Relaxed surfaces of NiSi (Pnma)

Miller indices refer to the conventional cell with roughly a = 5.1 Å, b = 3.3 Å, c = 5.6 Å. A slab's termination, or an adsorbate's site, needn't be the most stable one. Unless it was free, the lattice is the bulk crystal's, which may come from another functional.

A (011) slab with H added as an adsorbate (1 H, 32 Ni and 32 Si atoms), relaxed in r2SCAN with the first 32 atoms held:
65
Lattice="5.1047 6.4918 0 -5.1047 6.4918 0 0 0 24.513" pbc="T T F"
Si -0.869 3.839 5.878
Si -1.684 7.085 5.878
Si 3.421 7.085 5.878
Si -0.869 10.331 5.878
Ni -0.004 1.893 6.665
Ni -2.548 5.139 6.665
Ni 2.556 5.139 6.665
Ni -0.004 8.385 6.665
Ni -0.07 5.772 6.894
Ni -2.483 9.018 6.894
Ni 2.622 9.018 6.894
Ni -0.07 12.264 6.894
Si 0.933 3.837 7.6
Si -3.485 7.083 7.6
Si 1.619 7.083 7.6
Si 0.933 10.329 7.6
Si -0.946 2.343 8.646
Si -1.606 5.589 8.646
Si 3.498 5.589 8.646
Si -0.946 8.835 8.646
Ni 0.046 0.413 9.432
Ni -2.598 3.659 9.432
Ni 2.507 3.659 9.432
Ni 0.046 6.905 9.432
Ni -0.031 4.233 9.727
Ni -2.522 7.479 9.727
Ni 2.583 7.479 9.727
Ni -0.031 10.725 9.727
Si 0.925 2.301 10.521
Si -3.477 5.547 10.521
Si 1.628 5.547 10.521
Si 0.925 8.793 10.521
Si -1.614 3.984 11.488
Si -0.921 7.207 11.49
Si 4.179 7.214 11.49
Si -1.623 10.464 11.487
Ni 0.035 5.289 12.33
Ni -2.581 8.527 12.27
Ni 2.527 8.543 12.253
Ni 0.033 11.78 12.287
Ni -0.051 2.609 12.583
Ni -2.505 5.86 12.586
Ni 2.603 5.857 12.586
Ni -0.045 9.105 12.58
Si 1.617 3.916 13.347
Si 0.97 7.194 13.349
Si -4.154 7.177 13.368
Si 1.608 10.423 13.357
Si -1.639 2.418 14.399
Si 4.158 5.697 14.418
Si -1.633 8.941 14.403
Si -0.919 5.699 14.455
Ni 0.059 3.744 15.072
Ni -2.622 7.003 15.13
Ni 0.068 10.25 15.104
Ni 2.458 6.991 15.171
Ni 0.002 1.141 15.345
Ni -2.557 4.381 15.338
Ni 2.54 4.383 15.331
Ni 0.004 7.651 15.301
Si 1.666 2.465 16.118
Si -4.237 5.685 16.118
Si 1.679 8.925 16.121
Si 0.872 5.646 16.197
H 0.402 5.672 17.613

A (011) slab with S added as an adsorbate (32 Ni, 1 S and 32 Si atoms), relaxed in r2SCAN with the first 32 atoms held:
65
Lattice="5.1047 6.4918 0 -5.1047 6.4918 0 0 0 24.513" pbc="T T F"
Si -0.869 3.839 5.878
Si -1.684 7.085 5.878
Si 3.421 7.085 5.878
Si -0.869 10.331 5.878
Ni -0.004 1.893 6.665
Ni -2.548 5.139 6.665
Ni 2.556 5.139 6.665
Ni -0.004 8.385 6.665
Ni -0.07 5.772 6.894
Ni -2.483 9.018 6.894
Ni 2.622 9.018 6.894
Ni -0.07 12.264 6.894
Si 0.933 3.837 7.6
Si -3.485 7.083 7.6
Si 1.619 7.083 7.6
Si 0.933 10.329 7.6
Si -0.946 2.343 8.646
Si -1.606 5.589 8.646
Si 3.498 5.589 8.646
Si -0.946 8.835 8.646
Ni 0.046 0.413 9.432
Ni -2.598 3.659 9.432
Ni 2.507 3.659 9.432
Ni 0.046 6.905 9.432
Ni -0.031 4.233 9.727
Ni -2.522 7.479 9.727
Ni 2.583 7.479 9.727
Ni -0.031 10.725 9.727
Si 0.925 2.301 10.521
Si -3.477 5.547 10.521
Si 1.628 5.547 10.521
Si 0.925 8.793 10.521
Si -1.649 3.955 11.503
Si -0.926 7.219 11.483
Si 4.163 7.22 11.496
Si -1.625 10.471 11.489
Ni 0.014 5.268 12.313
Ni -2.585 8.544 12.261
Ni 0.043 11.782 12.269
Ni 2.528 8.531 12.381
Ni -0.047 2.623 12.57
Ni 2.599 5.839 12.572
Ni -2.501 5.869 12.556
Ni -0.032 9.13 12.576
Si -4.149 7.187 13.339
Si 0.891 7.157 13.296
Si 1.577 3.925 13.401
Si 1.628 10.463 13.423
Si 4.206 5.651 14.388
Si -1.65 8.961 14.384
Si -1.568 2.5 14.484
Si -0.973 5.617 14.464
Ni 2.517 7.022 14.884
Ni -2.631 6.985 15.091
Ni 0.09 10.22 15.141
Ni 0.027 1.133 15.332
Ni 0.088 3.794 15.316
Ni -0.073 7.618 15.252
Ni 2.56 4.378 15.367
Ni -2.571 4.309 15.507
Si 1.724 2.412 16.147
Si -4.241 5.673 16.122
Si 1.02 5.811 16.119
Si 1.636 8.746 16.143
S 0.633 7.354 17.636

A (011) slab (32 Ni and 32 Si atoms), relaxed in r2SCAN with the first 32 atoms held:
64
Lattice="5.1047 6.4918 0 -5.1047 6.4918 0 0 0 24.513" pbc="T T F"
Si -0.869 3.839 5.878
Si -1.684 7.085 5.878
Si 3.421 7.085 5.878
Si -0.869 10.331 5.878
Ni -0.004 1.893 6.665
Ni -2.548 5.139 6.665
Ni 2.556 5.139 6.665
Ni -0.004 8.385 6.665
Ni -0.07 5.772 6.894
Ni -2.483 9.018 6.894
Ni 2.622 9.018 6.894
Ni -0.07 12.264 6.894
Si 0.933 3.837 7.6
Si -3.485 7.083 7.6
Si 1.619 7.083 7.6
Si 0.933 10.329 7.6
Si -0.946 2.343 8.646
Si -1.606 5.589 8.646
Si 3.498 5.589 8.646
Si -0.946 8.835 8.646
Ni 0.046 0.413 9.432
Ni -2.598 3.659 9.432
Ni 2.507 3.659 9.432
Ni 0.046 6.905 9.432
Ni -0.031 4.233 9.727
Ni -2.522 7.479 9.727
Ni 2.583 7.479 9.727
Ni -0.031 10.725 9.727
Si 0.925 2.301 10.521
Si -3.477 5.547 10.521
Si 1.628 5.547 10.521
Si 0.925 8.793 10.521
Si -1.627 3.972 11.492
Si -0.924 7.219 11.491
Si 4.179 7.219 11.491
Si -1.627 10.463 11.491
Ni 0.031 5.287 12.285
Ni -2.583 8.533 12.285
Ni 2.521 8.532 12.285
Ni 0.03 11.779 12.284
Ni -0.046 2.614 12.582
Ni -2.505 5.861 12.581
Ni 2.598 5.859 12.58
Ni -0.046 9.106 12.582
Si 1.607 3.931 13.365
Si -4.158 7.176 13.365
Si 0.947 7.176 13.365
Si 1.606 10.424 13.363
Si -1.619 2.439 14.411
Si -0.932 5.685 14.412
Si 4.173 5.685 14.411
Si -1.62 8.93 14.413
Ni 0.07 3.75 15.116
Ni -2.622 6.996 15.118
Ni 2.483 6.996 15.116
Ni 0.07 10.242 15.115
Ni 0.005 1.137 15.344
Ni -2.556 4.384 15.344
Ni 2.549 4.384 15.345
Ni 0.004 7.628 15.346
Si 1.684 2.438 16.131
Si -4.237 5.682 16.134
Si 0.87 5.684 16.133
Si 1.682 8.93 16.128
